Relaxed structures: I4/mcm W2B(101) on P63/m Si3N4(10-10)

2 cells of W2B(101) on 2 of Si3N4(10-10), with [010] along [0001]; the film is strained by +4.8% and +4.0% in the plane and −2.6% along its normal. The learned potential PET-MAD placed the film on the substrate, for up to three pairs of terminations. DFT then relaxed up to 6 Å on each side of the interface, with the rest of the substrate held and the rest of the film rigid, and the same atoms of each slab alone.

The interface (14 B, 48 N, 36 Si and 28 W atoms), relaxed in r2SCAN+rVV10:
126
Lattice="5.8054 0 0 0 7.5971 0 0 0 44.8" pbc="T T F"
N 2.179 3.792 7.154
N 5.082 3.792 7.154
N 2.175 6.566 7.272
N 5.078 6.566 7.272
Si 0.724 7.366 7.334
Si 3.627 7.366 7.334
N 0.725 1.39 7.456
N 3.628 1.39 7.456
Si 2.177 2.332 7.86
Si 5.08 2.332 7.86
Si 2.178 5.009 8.228
Si 5.08 5.009 8.228
N 0.726 5.274 9.183
N 3.629 5.274 9.183
N 2.177 2.349 9.617
N 5.08 2.349 9.617
Si 0.726 2.409 10.559
Si 3.629 2.409 10.559
Si 0.724 5.399 10.92
Si 3.627 5.399 10.92
N 2.175 6.233 11.362
N 5.078 6.233 11.362
N 0.725 1.015 11.578
N 3.628 1.015 11.578
N 0.725 3.803 11.584
N 3.628 3.803 11.584
Si 2.177 0.215 12.071
Si 5.08 0.215 12.071
Si 0.726 3.583 13.306
Si 3.628 3.583 13.306
N 2.177 0 13.785
N 5.08 0 13.785
N 2.177 2.776 13.806
N 5.08 2.776 13.806
N 0.726 5.169 14.007
N 3.628 5.169 14.007
Si 2.177 6.005 14.456
Si 5.08 6.005 14.456
Si 2.177 1.377 14.829
Si 5.08 1.377 14.829
N 0.726 1.406 15.777
N 3.628 1.406 15.777
N 2.177 6.191 16.179
N 5.08 6.191 16.179
Si 0.726 6.22 17.128
Si 3.628 6.22 17.128
Si 0.726 1.592 17.5
Si 3.628 1.592 17.5
N 2.177 2.428 17.95
N 5.08 2.428 17.95
N 0.726 0 18.171
N 3.628 0 18.171
N 0.726 4.821 18.151
N 3.628 4.821 18.151
Si 2.177 4.014 18.65
Si 5.08 4.014 18.65
Si 0.726 7.382 19.886
Si 3.628 7.382 19.886
N 2.175 3.781 20.35
N 5.087 3.781 20.351
N 2.174 6.567 20.37
N 5.084 6.567 20.37
N 0.727 1.354 20.629
N 3.63 1.358 20.649
Si 2.169 2.211 21.073
Si 5.091 2.212 21.075
Si 2.168 5.16 21.379
Si 5.096 5.16 21.379
N 0.729 5.162 22.344
N 3.633 5.182 22.284
N 2.144 2.505 22.789
N 5.117 2.509 22.793
Si 3.628 2.529 23.694
Si 0.73 2.523 23.809
Si 3.63 5.395 23.974
Si 0.737 5.345 24.079
N 3.634 0.994 24.425
N 2.183 6.228 24.382
N 5.087 6.207 24.404
N 0.733 1.013 24.755
N 3.618 3.874 24.776
N 0.755 3.833 24.956
Si 2.289 0.168 25.114
Si 4.979 0.161 25.121
W 3.875 4.235 26.735
W 0.767 0.815 27.004
W 0.624 3.737 27.081
B 4.703 2.275 27.264
B 1.776 6.411 27.32
W 3.716 0.09 27.43
W 2.74 2.396 28.443
W 5.698 6.016 28.441
B 1.778 0.009 28.861
B 4.739 3.821 28.868
W 2.811 5.363 28.958
W 5.672 1.591 29.21
W 0.841 3.904 30.246
W 3.701 0.043 30.259
B 4.678 5.389 30.508
B 1.809 1.656 30.576
W 0.792 6.944 30.845
W 3.697 3.183 30.866
W 5.684 1.673 32.012
W 2.782 5.472 32.012
B 1.795 3.215 32.301
B 4.698 7.014 32.301
W 2.786 0.961 32.591
W 5.689 4.759 32.591
W 3.726 3.247 33.769
W 0.823 7.046 33.769
B 4.714 0.888 33.998
B 1.811 4.687 33.998
W 0.78 2.502 34.368
W 3.683 6.301 34.368
W 2.82 1.079 35.476
W 5.723 4.878 35.476
B 4.732 2.725 35.857
B 1.829 6.523 35.857
W 5.649 0.323 36.165
W 2.747 4.122 36.165
W 0.822 2.584 37.224
W 3.724 6.382 37.224
B 1.85 0.191 37.45
B 4.752 3.99 37.45
W 3.586 1.888 37.652
W 0.684 5.687 37.652

The strained slab of I4/mcm W2B(101) alone (14 B and 28 W atoms), relaxed in r2SCAN+rVV10:
42
Lattice="5.8054 0 0 0 7.5971 0 0 0 24" pbc="T T F"
W 0.742 0.787 6.658
W 3.646 4.585 6.658
B 4.758 2.42 6.854
B 1.855 6.22 6.855
W 3.717 0.033 7.105
W 0.813 3.83 7.105
W 2.759 2.288 8.127
W 5.662 6.087 8.127
B 4.73 3.708 8.466
B 1.827 7.506 8.465
W 5.725 1.529 8.841
W 2.822 5.328 8.841
W 3.7 0.068 9.936
W 0.797 3.867 9.936
B 1.822 1.639 10.26
B 4.724 5.437 10.26
W 3.715 3.165 10.535
W 0.812 6.963 10.535
W 5.696 1.657 11.713
W 2.793 5.455 11.713
B 1.807 3.199 12.002
B 4.71 6.997 12.002
W 2.798 0.944 12.291
W 5.7 4.743 12.291
W 3.737 3.23 13.469
W 0.835 7.029 13.469
B 4.726 0.872 13.698
B 1.823 4.67 13.698
W 0.792 2.486 14.069
W 3.695 6.284 14.069
W 2.832 1.062 15.177
W 5.734 4.861 15.177
B 4.744 2.708 15.558
B 1.841 6.506 15.558
W 5.661 0.306 15.865
W 2.759 4.105 15.865
W 0.833 2.567 16.924
W 3.736 6.366 16.924
B 1.861 0.175 17.151
B 4.764 3.973 17.151
W 3.598 1.871 17.352
W 0.695 5.67 17.352
